Relaxed structures from a DFT study of these cases:
- a regular Si-Si bond with added H near the interface of nitrided SiO2 on Si(001)
- a regular Si-Si bond near the interface of nitrided SiO2 on Si(001)

They can include metastable forms and reference structures, such as a clean host or a free molecule. Learned potentials proposed many of the starting structures, and made any amorphous part.

A periodic cell (H6N9O79Si169, charge -1), relaxed in r2SCAN:
263
Lattice="12.1738 0 0 0 12.1738 0 0.1774 0.0424 29.7856" pbc="T T T"
O 0.736 5.757 0.129
O 4.859 9.849 0.162
O 7.21 2.587 0.296
Si 10.692 11.717 0.341
Si 1.61 0.285 0.379
Si 8.758 3.043 0.559
O 1.29 3.395 0.632
Si 4.027 5.379 0.552
Si 10.764 7.874 0.6
Si 6.357 10.363 0.614
Si 5.778 1.911 0.672
Si 8.484 6.993 0.731
Si 3.415 9.279 0.725
Si 0.069 6.331 1.561
Si 9.786 1.257 1.739
Si 1.407 2.206 1.756
Si 10.941 9.87 1.812
Si 4.847 3.661 1.905
Si 8.603 4.959 1.884
Si 3.754 7.289 1.872
Si 7.346 8.642 1.906
Si 6.1 0.034 2.007
Si 2.417 10.932 1.972
Si 11.637 1.84 3.107
Si 10.552 5.432 3.088
Si 1.836 6.755 3.12
Si 8.022 0.614 3.225
Si 6.729 4.322 3.199
Si 5.556 7.915 3.242
Si 3.074 2.968 3.259
Si 9.162 9.283 3.251
Si 0.591 10.299 3.252
Si 4.238 11.639 3.308
Si 9.853 7.319 4.442
Si 0.034 0.025 4.534
Si 7.366 2.475 4.537
Si 11.054 3.65 4.528
Si 2.424 4.888 4.486
Si 6.143 6.103 4.605
Si 1.254 8.502 4.589
Si 4.896 9.752 4.57
Si 3.687 1.241 4.699
Si 8.578 11.026 4.67
Si 9.196 3.082 5.886
Si 0.667 4.274 5.916
Si 4.266 5.482 5.887
Si 8.022 6.722 5.873
Si 11.596 7.911 5.914
Si 3.088 9.136 5.931
Si 6.718 10.378 5.945
Si 1.824 0.614 5.969
Si 5.565 1.854 5.96
Si 10.428 11.615 5.972
Si 6.13 0.014 7.322
Si 9.776 1.277 7.286
Si 1.247 2.461 7.306
Si 4.908 3.686 7.288
Si 8.599 4.909 7.266
Si 0.045 6.099 7.277
Si 3.687 7.298 7.278
Si 7.367 8.533 7.262
Si 11.003 9.733 7.285
Si 2.457 10.95 7.299
Si 7.975 0.621 8.648
Si 11.57 1.923 8.638
Si 6.751 4.309 8.626
Si 5.531 7.91 8.622
Si 9.168 9.163 8.644
Si 0.661 10.268 8.64
Si 4.285 11.571 8.65
Si 3.085 3.055 8.655
Si 10.403 5.533 8.652
Si 1.871 6.693 8.654
H 1.619 0.545 8.822
Si 0.313 0.098 9.794
Si 3.672 1.221 9.998
Si 7.377 2.47 9.969
Si 11.013 3.729 10.012
Si 2.512 4.891 10.025
Si 6.151 6.121 10.023
Si 9.785 7.35 10.021
Si 1.255 8.487 10.043
Si 4.909 9.735 9.991
Si 8.617 10.988 10.021
Si 10.55 11.603 11.238
Si 5.532 1.854 11.287
Si 9.197 3.09 11.333
Si 6.748 10.352 11.323
Si 1.905 0.613 11.428
Si 0.684 4.283 11.382
Si 4.328 5.54 11.407
Si 7.974 6.723 11.4
Si 11.595 7.935 11.418
Si 3.083 9.131 11.392
Si 9.863 1.229 12.585
Si 6.095 12.187 12.629
Si 1.314 2.451 12.741
Si 4.992 3.673 12.677
Si 8.588 4.872 12.747
Si 7.347 8.561 12.744
Si 10.995 9.816 12.73
Si 12.217 6.092 12.756
Si 3.713 7.362 12.825
Si 2.43 10.935 12.776
Si 7.984 0.661 13.837
Si 11.639 1.816 14.04
Si 3.196 3.067 14.026
Si 4.287 11.557 14.041
Si 6.772 4.253 14.112
Si 10.418 5.418 14.128
Si 1.83 6.737 14.146
Si 9.176 9.193 14.086
Si 5.572 7.982 14.195
Si 0.604 10.351 14.194
Si 7.418 2.357 15.349
Si 8.537 11.136 15.301
Si 3.764 1.231 15.38
Si 2.53 4.851 15.375
Si 9.791 7.296 15.369
Si 12.191 0.054 15.527
Si 11.043 3.569 15.493
Si 6.166 6.049 15.497
Si 1.184 8.527 15.599
Si 4.971 9.886 15.556
Si 5.766 1.284 16.619
Si 1.87 0.922 16.735
Si 9.366 2.416 16.672
Si 0.882 3.871 16.707
Si 4.175 5.83 16.732
Si 7.936 6.973 16.718
Si 6.628 11.226 16.693
Si 10.119 12.182 16.692
Si 3.193 8.898 16.805
Si 11.382 8.069 16.884
O 7.256 8.488 17.02
H 10.796 9.436 16.961
O 3.718 7.367 17.05
O 1.398 2.41 17.284
H 5.6 1.842 17.989
O 0.723 4.885 17.978
O 2.335 12.162 18.011
O 9.017 3.216 18.113
O 4.239 5.173 18.233
N 9.967 11.349 18.25
O 0.422 10.482 18.387
N 7.19 10.803 18.364
Si 7.049 9.1 18.522
N 3.017 9.497 18.453
Si 1.962 10.805 18.819
Si 8.416 6.683 19.014
O 5.578 8.724 19.046
Si 8.478 11.664 19.102
Si 11.198 7.465 19.235
Si 11.204 10.582 19.207
O 8.197 1.091 19.308
O 8.144 8.277 19.417
Si 8.381 2.695 19.511
Si 0.844 5.224 19.55
O 7.15 5.841 19.551
Si 4.077 8.743 19.613
Si 3.813 5.597 19.743
N 9.953 6.202 19.677
O 0.432 6.792 19.738
O 6.906 3.285 19.896
O 3.711 7.2 19.963
O 2.346 4.982 20.093
N 10.975 9.019 20.052
O 11.889 4.345 20.313
O 1.968 11.042 20.419
O 11.344 11.702 20.399
Si 6.548 4.732 20.548
O 8.764 11.145 20.62
Si 10.365 4.799 20.705
O 4.951 4.929 20.691
N 9.396 3.296 20.801
O 4.052 9.629 20.981
Si 10.091 11.669 21.428
Si 2.919 10.583 21.641
Si 10.743 9.011 21.786
O 7.341 4.988 21.944
O 9.827 0.891 22.104
O 9.435 8.183 22.247
Si 9.311 2.397 22.312
O 10.477 5.341 22.254
O 3.475 11.95 22.3
O 10.49 10.49 22.434
O 12.045 8.466 22.588
O 2.167 9.717 22.768
O 7.846 2.237 23.035
O 5.844 0.51 23.084
O 10.381 3.005 23.345
Si 7.051 5.641 23.392
Si 10.986 4.486 23.537
O 5.453 5.529 23.479
O 7.44 7.207 23.547
Si 4.305 0.322 23.559
O 0.421 4.439 23.606
Si 0.949 9.107 23.616
Si 8.75 8.159 23.725
Si 6.987 1.228 23.988
O 2.898 5.236 24
O 3.852 1.776 24.153
O 8.392 9.642 24.305
O 7.794 4.771 24.54
O 7.918 0.069 24.571
Si 4.37 5.43 24.641
O 1.433 7.912 24.591
O 0.367 10.271 24.563
Si 1.573 4.639 24.712
H 9.669 7.524 24.663
O 4.153 11.399 24.741
O 10.375 5.03 24.928
O 10.288 11.446 25.087
O 6.183 1.957 25.236
Si 8.733 10.989 25.156
Si 4.624 2.458 25.44
O 1.877 3.292 25.544
O 4.659 4.081 25.493
O 4.504 6.791 25.505
Si 8.974 4.63 25.648
Si 11.662 10.912 25.742
O 1.1 5.653 25.855
O 5.356 9.39 25.889
Si 0.896 7.225 25.956
Si 4.352 10.652 26.144
O 11.498 7.437 26.22
O 9.048 3.13 26.252
Si 5.257 7.863 26.463
O 0.354 12.047 26.491
O 2.971 9.999 26.707
O 8.362 10.756 26.709
O 6.734 7.352 26.788
N 3.766 2.042 26.897
O 8.706 5.64 26.859
O 11.256 9.873 26.903
Si 2.282 2.931 27.075
O 1.693 7.777 27.233
O 9.209 8.188 27.239
Si 10.807 8.394 27.319
O 4.845 11.745 27.251
O 10.79 1.478 27.47
Si 8.14 7.004 27.485
Si 9.388 2.256 27.586
O 1.142 2.02 27.726
Si 2.861 8.74 27.736
Si 12.237 0.838 27.767
H 7.259 1.341 27.813
O 4.291 7.959 27.764
N 8.225 1.04 27.851
O 2.331 4.244 28.046
Si 4.201 0.844 28.052
Si 8.438 11.541 28.126
O 9.532 3.305 28.831
O 11.336 8.079 28.797
O 9.861 11.322 28.895
O 2.935 0.414 28.968
O 5.341 1.477 29.009
O 7.289 10.847 29.026
O 7.925 6.8 29.057
H 5.106 5.613 29.17
O 2.554 9.193 29.239
N 0.206 0.105 29.347
Si 2.087 4.694 29.607

A periodic cell (H6N9O79Si169, charge -1), relaxed in r2SCAN:
263
Lattice="12.1738 0 0 0 12.1738 0 0.1774 0.0424 29.7856" pbc="T T T"
O 0.724 5.775 0.118
O 4.856 9.875 0.15
O 7.207 2.603 0.288
Si 10.691 11.732 0.339
Si 1.608 0.303 0.373
Si 4.014 5.402 0.538
Si 8.755 3.059 0.556
O 1.279 3.413 0.622
Si 10.755 7.895 0.598
Si 6.353 10.381 0.611
Si 5.774 1.928 0.662
Si 8.476 7.015 0.729
Si 3.414 9.305 0.716
Si 0.062 6.353 1.552
Si 9.782 1.272 1.735
Si 1.4 2.224 1.746
Si 10.934 9.889 1.813
Si 4.835 3.683 1.884
Si 8.598 4.98 1.877
Si 3.751 7.316 1.857
Si 7.339 8.662 1.911
Si 6.095 0.053 2.002
Si 2.413 10.953 1.97
Si 11.632 1.862 3.095
Si 10.548 5.456 3.083
Si 1.834 6.789 3.099
Si 8.015 0.632 3.219
Si 3.068 2.988 3.244
Si 6.711 4.348 3.174
Si 5.543 7.935 3.243
Si 0.587 10.321 3.249
Si 9.158 9.3 3.251
Si 4.232 11.659 3.303
Si 12.199 0.046 4.53
Si 7.345 2.504 4.506
Si 11.043 3.668 4.517
Si 2.43 4.923 4.453
Si 9.851 7.339 4.452
Si 6.136 6.119 4.596
Si 1.245 8.523 4.586
Si 4.889 9.775 4.574
Si 3.685 1.264 4.69
Si 8.574 11.045 4.665
Si 5.56 1.875 5.947
Si 9.169 3.116 5.857
Si 0.665 4.323 5.877
Si 4.263 5.496 5.878
Si 8.012 6.736 5.87
Si 11.599 7.932 5.926
Si 3.078 9.142 5.935
Si 6.719 10.393 5.945
Si 1.823 0.63 5.962
Si 10.426 11.63 5.968
Si 9.734 1.308 7.223
Si 1.282 2.534 7.233
Si 6.133 0.035 7.31
Si 4.904 3.7 7.279
Si 8.59 4.926 7.26
Si 12.215 6.112 7.276
Si 3.688 7.303 7.28
Si 7.366 8.548 7.259
Si 11.013 9.767 7.288
Si 2.466 10.967 7.293
Si 11.486 2.24 8.394
Si 7.977 0.641 8.643
Si 6.741 4.325 8.62
Si 10.389 5.568 8.645
Si 5.535 7.911 8.622
Si 9.171 9.178 8.636
Si 4.302 11.568 8.647
Si 3.092 3.05 8.655
Si 1.879 6.668 8.652
Si 0.699 10.238 8.655
H 11.919 0.931 9.305
Si 3.687 1.214 9.99
Si 7.361 2.477 9.962
Si 10.996 3.799 10.018
Si 2.516 4.871 10.031
Si 6.149 6.124 10.024
Si 9.772 7.371 10.026
Si 1.275 8.456 10.046
Si 4.907 9.722 9.998
Si 8.575 10.985 9.996
Si 0.181 11.832 10.235
Si 5.532 1.841 11.3
Si 9.191 3.083 11.322
Si 6.741 10.333 11.338
Si 1.934 0.566 11.432
Si 0.684 4.275 11.383
Si 4.331 5.527 11.409
Si 7.971 6.718 11.402
Si 11.599 7.92 11.414
Si 3.09 9.109 11.402
Si 10.395 11.507 11.401
Si 9.851 1.254 12.617
Si 6.093 12.169 12.641
Si 1.312 2.431 12.716
Si 4.988 3.663 12.681
Si 8.588 4.861 12.744
Si 12.216 6.08 12.754
Si 3.718 7.341 12.835
Si 7.345 8.541 12.758
Si 10.988 9.736 12.803
Si 2.454 10.907 12.787
Si 7.975 0.643 13.856
Si 11.657 1.795 14.046
Si 3.192 3.041 14.022
Si 6.775 4.233 14.116
Si 10.42 5.392 14.126
Si 1.828 6.718 14.148
Si 9.155 9.143 14.138
Si 4.302 11.529 14.069
Si 5.576 7.958 14.209
Si 0.618 10.338 14.208
Si 8.531 11.115 15.318
Si 3.765 1.214 15.384
Si 7.418 2.342 15.363
Si 2.526 4.826 15.374
Si 9.787 7.246 15.399
Si 12.196 0.032 15.541
Si 11.05 3.547 15.494
Si 6.166 6.023 15.504
Si 1.19 8.507 15.607
Si 4.984 9.861 15.577
Si 5.762 1.269 16.63
Si 1.875 0.905 16.742
Si 9.372 2.393 16.676
Si 0.885 3.85 16.715
Si 4.174 5.802 16.732
Si 7.931 6.941 16.74
Si 6.625 11.213 16.714
Si 10.12 12.163 16.701
Si 3.198 8.873 16.813
Si 11.383 8.05 16.891
O 7.261 8.464 17.034
H 10.793 9.416 16.959
O 3.715 7.339 17.056
O 1.4 2.39 17.296
H 5.592 1.837 17.995
O 0.723 4.868 17.983
O 2.344 12.141 18.014
O 9.027 3.197 18.116
O 4.239 5.148 18.235
N 9.972 11.332 18.258
O 0.426 10.465 18.39
N 7.197 10.785 18.379
Si 7.054 9.082 18.533
N 3.019 9.473 18.46
Si 1.967 10.784 18.821
Si 8.416 6.67 19.031
O 5.581 8.707 19.052
Si 8.485 11.648 19.113
Si 11.202 7.453 19.243
Si 11.21 10.569 19.215
O 8.203 1.076 19.314
O 8.148 8.264 19.432
Si 8.388 2.68 19.515
Si 0.846 5.208 19.554
O 7.15 5.832 19.576
Si 4.081 8.723 19.621
Si 3.816 5.576 19.746
N 9.958 6.19 19.683
O 0.436 6.777 19.742
O 6.912 3.271 19.897
O 3.718 7.179 19.969
O 2.347 4.964 20.096
N 10.982 9.007 20.059
O 11.891 4.332 20.32
O 1.971 11.024 20.421
O 11.352 11.692 20.403
Si 6.549 4.712 20.559
O 8.774 11.135 20.632
Si 10.368 4.787 20.71
O 4.95 4.903 20.695
N 9.4 3.285 20.805
O 4.056 9.613 20.986
Si 10.102 11.661 21.436
Si 2.925 10.573 21.643
Si 10.753 9.003 21.793
O 7.335 4.963 21.959
O 9.837 0.884 22.11
Si 9.316 2.389 22.317
O 10.472 5.335 22.256
O 9.444 8.176 22.253
O 3.479 11.946 22.292
O 10.503 10.482 22.441
O 12.056 8.459 22.594
O 2.176 9.714 22.776
O 7.851 2.232 23.037
O 5.844 0.514 23.077
O 10.382 3.002 23.352
Si 7.045 5.642 23.395
Si 10.98 4.486 23.543
O 5.445 5.548 23.476
O 7.443 7.206 23.538
Si 4.305 0.324 23.551
O 0.416 4.446 23.61
Si 0.955 9.107 23.622
Si 8.752 8.155 23.727
Si 6.985 1.227 23.987
O 2.891 5.247 23.999
O 3.849 1.778 24.145
O 8.397 9.64 24.305
O 7.91 0.064 24.57
O 7.779 4.777 24.553
Si 4.363 5.439 24.639
O 1.437 7.918 24.603
O 0.368 10.277 24.559
Si 1.568 4.646 24.713
H 9.663 7.518 24.67
O 4.153 11.402 24.734
O 10.364 5.034 24.929
O 10.287 11.454 25.079
O 6.179 1.958 25.231
Si 8.734 10.99 25.154
Si 4.621 2.462 25.432
O 1.877 3.297 25.539
O 4.657 4.085 25.481
O 4.495 6.794 25.512
Si 8.965 4.636 25.655
Si 11.66 10.921 25.735
O 1.095 5.656 25.86
O 5.353 9.394 25.884
Si 0.895 7.229 25.964
Si 4.349 10.657 26.138
O 11.497 7.441 26.224
O 9.04 3.135 26.253
Si 5.252 7.87 26.463
O 0.352 12.055 26.486
O 2.966 10.003 26.696
O 8.366 10.761 26.709
O 6.731 7.357 26.781
N 3.765 2.049 26.89
O 8.703 5.646 26.867
O 11.252 9.881 26.894
Si 2.281 2.938 27.07
O 1.692 7.779 27.242
O 9.206 8.195 27.234
O 4.84 11.75 27.244
Si 10.803 8.405 27.317
O 10.788 1.486 27.464
Si 8.135 7.014 27.485
Si 9.386 2.263 27.586
O 1.141 2.028 27.721
Si 2.858 8.751 27.734
Si 12.235 0.846 27.761
H 7.258 1.347 27.817
O 4.29 7.974 27.766
N 8.224 1.046 27.851
Si 4.201 0.851 28.045
O 2.328 4.253 28.039
Si 8.441 11.549 28.124
O 9.534 3.313 28.829
O 11.331 8.1 28.796
O 9.864 11.331 28.892
O 2.935 0.425 28.963
O 5.344 1.484 28.998
O 7.292 10.855 29.024
O 7.912 6.822 29.057
H 5.091 5.632 29.153
O 2.551 9.219 29.232
N 0.205 0.117 29.342
Si 2.076 4.712 29.597

A periodic cell (H6N9O79Si169, net moment 1 μB), relaxed in r2SCAN:
263
Lattice="12.1738 0 0 0 12.1738 0 0.1774 0.0424 29.7856" pbc="T T T"
O 0.748 5.767 0.125
O 4.869 9.847 0.168
O 7.219 2.598 0.301
Si 10.701 11.719 0.331
Si 1.617 0.289 0.366
Si 4.038 5.385 0.544
Si 8.77 3.049 0.554
O 1.295 3.41 0.638
Si 10.773 7.88 0.592
Si 6.367 10.365 0.608
Si 5.789 1.915 0.664
Si 8.494 6.995 0.726
Si 3.421 9.28 0.72
Si 0.08 6.339 1.553
Si 9.794 1.258 1.729
Si 1.417 2.209 1.745
Si 10.95 9.874 1.807
Si 4.86 3.668 1.895
Si 8.618 4.966 1.884
Si 3.763 7.291 1.871
Si 7.358 8.645 1.903
Si 6.115 0.037 2.002
Si 2.426 10.937 1.965
Si 11.644 1.844 3.094
Si 10.566 5.445 3.091
Si 1.844 6.752 3.117
Si 8.037 0.616 3.221
Si 3.086 2.975 3.244
Si 6.743 4.326 3.193
Si 5.567 7.917 3.238
Si 9.175 9.286 3.248
Si 0.601 10.303 3.244
Si 4.249 11.643 3.297
Si 0.037 0.03 4.522
Si 7.382 2.478 4.529
Si 11.057 3.649 4.518
Si 2.434 4.884 4.484
Si 9.864 7.332 4.453
Si 6.153 6.106 4.6
Si 1.256 8.502 4.579
Si 4.912 9.76 4.564
Si 3.712 1.253 4.68
Si 8.593 11.025 4.668
Si 1.838 0.636 5.932
Si 5.581 1.863 5.949
Si 9.207 3.084 5.886
Si 0.663 4.276 5.908
Si 4.274 5.489 5.88
Si 8.031 6.725 5.871
Si 11.614 7.925 5.929
Si 3.096 9.124 5.909
Si 6.734 10.382 5.943
Si 10.447 11.617 5.972
Si 2.5 10.97 7.23
Si 6.153 0.029 7.308
Si 9.804 1.276 7.284
Si 1.263 2.472 7.293
Si 4.918 3.691 7.276
Si 8.601 4.909 7.265
Si 0.045 6.095 7.276
Si 3.697 7.302 7.278
Si 7.386 8.537 7.258
Si 11.043 9.759 7.304
Si 7.989 0.633 8.639
Si 3.097 3.065 8.647
Si 6.751 4.314 8.624
Si 1.873 6.684 8.643
Si 5.544 7.915 8.62
Si 9.196 9.158 8.645
Si 4.304 11.579 8.623
Si 11.607 1.893 8.651
Si 10.405 5.522 8.651
Si 0.787 10.381 8.748
H 2.063 10.749 9.703
Si 12.191 0.06 10.001
Si 3.671 1.22 9.984
Si 7.36 2.468 9.965
Si 11.022 3.716 10.013
Si 2.506 4.89 10.031
Si 6.145 6.12 10.024
Si 9.776 7.334 10.025
Si 4.884 9.731 9.981
Si 8.564 10.971 10.002
Si 1.249 8.449 10.062
Si 5.517 1.848 11.294
Si 9.184 3.096 11.326
Si 6.714 10.342 11.328
Si 10.398 11.572 11.347
Si 1.851 0.614 11.368
Si 0.678 4.287 11.387
Si 4.323 5.54 11.411
Si 7.962 6.72 11.402
Si 11.579 7.917 11.422
Si 3.075 9.106 11.398
Si 9.828 1.267 12.632
Si 6.073 12.182 12.633
Si 1.31 2.45 12.726
Si 4.981 3.672 12.68
Si 8.582 4.873 12.75
Si 7.332 8.554 12.747
Si 2.409 10.936 12.741
Si 12.214 6.087 12.769
Si 3.714 7.352 12.841
Si 10.992 9.779 12.766
Si 7.947 0.663 13.858
Si 11.643 1.819 14.048
Si 3.186 3.06 14.026
Si 4.258 11.555 14.034
Si 6.765 4.25 14.115
Si 10.41 5.414 14.134
Si 9.152 9.185 14.1
Si 1.827 6.732 14.155
Si 5.567 7.976 14.208
Si 0.608 10.356 14.199
Si 8.52 11.134 15.309
Si 3.748 1.226 15.381
Si 7.399 2.361 15.367
Si 2.52 4.842 15.379
Si 9.784 7.29 15.377
Si 12.18 0.051 15.534
Si 11.036 3.567 15.501
Si 6.161 6.045 15.505
Si 1.177 8.524 15.602
Si 4.952 9.885 15.554
Si 5.745 1.283 16.63
Si 1.86 0.918 16.743
Si 9.357 2.412 16.679
Si 0.875 3.868 16.717
Si 4.168 5.821 16.736
Si 7.93 6.971 16.728
Si 6.611 11.226 16.701
Si 10.106 12.178 16.698
Si 3.182 8.892 16.81
Si 11.374 8.071 16.888
H 10.787 9.439 16.948
O 3.706 7.359 17.038
O 7.252 8.488 17.017
O 1.386 2.404 17.288
H 5.565 1.843 17.996
O 0.721 4.888 17.978
O 2.33 12.153 18.009
O 9.012 3.215 18.114
O 4.229 5.168 18.235
N 9.954 11.342 18.247
O 0.412 10.482 18.384
N 7.177 10.802 18.363
Si 7.039 9.097 18.523
N 3.005 9.489 18.453
Si 1.952 10.798 18.823
Si 8.409 6.684 19.024
O 5.565 8.717 19.03
Si 8.467 11.662 19.105
Si 11.191 7.465 19.243
Si 11.195 10.581 19.21
O 8.189 1.091 19.299
O 8.133 8.278 19.419
Si 8.375 2.694 19.515
O 7.141 5.838 19.549
Si 0.839 5.224 19.553
Si 4.07 8.739 19.616
Si 3.806 5.593 19.749
N 9.948 6.203 19.678
O 0.427 6.793 19.736
O 6.9 3.285 19.895
O 3.703 7.197 19.962
O 2.339 4.979 20.095
N 10.968 9.019 20.052
O 11.881 4.343 20.307
O 1.961 11.036 20.421
O 11.334 11.705 20.394
Si 6.544 4.73 20.552
O 8.757 11.145 20.62
Si 10.36 4.797 20.707
O 4.946 4.927 20.693
N 9.391 3.296 20.801
O 4.053 9.632 20.975
Si 10.084 11.671 21.43
Si 2.919 10.584 21.643
Si 10.742 9.012 21.79
O 7.341 4.991 21.943
O 9.819 0.893 22.102
O 9.435 8.181 22.248
Si 9.307 2.399 22.315
O 10.477 5.341 22.253
O 3.474 11.951 22.297
O 10.488 10.492 22.433
O 12.048 8.469 22.584
O 2.174 9.711 22.767
O 7.843 2.242 23.035
O 5.844 0.511 23.082
O 10.38 3.007 23.345
Si 7.05 5.644 23.392
Si 10.988 4.487 23.538
O 5.453 5.53 23.477
O 7.438 7.21 23.547
Si 4.305 0.324 23.556
O 0.422 4.441 23.605
Si 0.953 9.106 23.614
Si 8.748 8.159 23.726
Si 6.986 1.229 23.987
O 2.898 5.238 24
O 3.853 1.778 24.151
O 8.396 9.645 24.303
O 7.794 4.774 24.54
O 7.921 0.072 24.568
Si 4.37 5.432 24.64
O 1.432 7.911 24.59
O 0.371 10.274 24.557
Si 1.573 4.64 24.712
H 9.665 7.524 24.666
O 4.152 11.402 24.74
O 10.377 5.033 24.927
O 10.291 11.451 25.082
O 6.185 1.957 25.237
Si 8.737 10.993 25.151
Si 4.628 2.46 25.435
O 1.878 3.292 25.543
O 4.66 4.083 25.493
O 4.508 6.791 25.506
Si 8.975 4.634 25.646
Si 11.665 10.917 25.734
O 1.101 5.652 25.858
O 5.357 9.391 25.886
Si 0.898 7.225 25.955
Si 4.356 10.654 26.141
O 11.5 7.437 26.221
O 9.051 3.133 26.251
Si 5.26 7.865 26.462
O 0.359 12.051 26.485
O 2.975 10.005 26.711
O 8.367 10.759 26.706
O 6.737 7.357 26.793
N 3.772 2.043 26.895
O 8.71 5.643 26.859
O 11.259 9.878 26.898
Si 2.288 2.931 27.071
O 1.695 7.779 27.233
O 9.214 8.192 27.249
O 4.855 11.745 27.248
Si 10.812 8.4 27.315
O 10.797 1.482 27.473
Si 8.144 7.007 27.485
Si 9.395 2.261 27.582
O 1.152 2.021 27.733
Si 2.864 8.742 27.732
Si 12.245 0.841 27.758
H 7.266 1.34 27.781
O 4.295 7.963 27.765
N 8.232 1.044 27.852
Si 4.211 0.845 28.045
O 2.34 4.245 28.044
Si 8.444 11.545 28.119
O 9.542 3.309 28.829
O 11.347 8.092 28.795
O 9.865 11.323 28.894
O 2.949 0.412 28.967
O 5.349 1.477 29.008
O 7.297 10.848 29.023
O 7.93 6.798 29.059
H 5.121 5.628 29.168
O 2.559 9.192 29.24
N 0.215 0.105 29.342
Si 2.095 4.7 29.599
